Relaxed structures from a DFT study of gaseous ZrH3Cl; name: chlorotrihydridozirconium

They can include metastable forms and fragments. An ion may have rearranged or come apart. Learned potentials proposed many of the starting structures.

The neutral form of ZrH3Cl (1 Cl, 3 H and 1 Zr atoms, singlet), relaxed in ωB97X-D3(BJ):
5
pbc="F F F"
Zr -0.051 -0.014 -0.084
H 0.308 -1.696 -0.742
H -1.854 0.149 0.253
H 0.469 1.256 -1.309
Cl 1.128 0.305 1.881

The cation of ZrH3Cl (1 Cl, 3 H and 1 Zr atoms, charge +1, doublet), relaxed in ωB97X-D3(BJ):
5
pbc="F F F"
Zr 0.137 -0.38 0.871
H -0.457 -1.629 -0.274
H -0.993 1.144 -0.13
H -0.886 0.613 -0.695
Cl 2.2 0.251 0.228

The anion of ZrH3Cl (1 Cl, 3 H and 1 Zr atoms, charge -1, doublet), relaxed in ωB97X-D3(BJ):
5
pbc="F F F"
Zr -0.02 0.006 -0.054
H 0.492 -1.724 -0.717
H -1.871 0.306 0.368
H 0.188 1.095 -1.64
Cl 1.211 0.317 2.043
